Relaxed crystal structures

FeO2 (I-4), relaxed in r2SCAN+U:
{"group": "I-4", "cell": {"a": 5.293, "c": 7.304}, "sites": [["Fe", "2a", 0, 0, 0], ["Fe", "2c", 0, 0.5, 0.25], ["O", "8g", 0.1453, 0.2366, 0.1181]]}

Fe2O3 (P3121), relaxed in r2SCAN+U:
{"group": "P3_121", "cell": {"a": 5.351, "c": 8.766}, "sites": [["Fe", "6c", 0.323, 0.4858, 0.2304], ["O", "6c", 0.6135, 0.3817, 0.2524], ["O", "3b", 0.1726, 0, "5/6"]]}

NaFeO2 (P41212), relaxed in PBE+U:
{"group": "P4_12_12", "cell": {"a": 5.674, "c": 7.179}, "sites": [["Na", "4a", 0.6939, 0.6939, 0], ["Fe", "4a", 0.3128, 0.3128, 0], ["O", "8b", 0.2223, 0.1415, 0.2129]]}
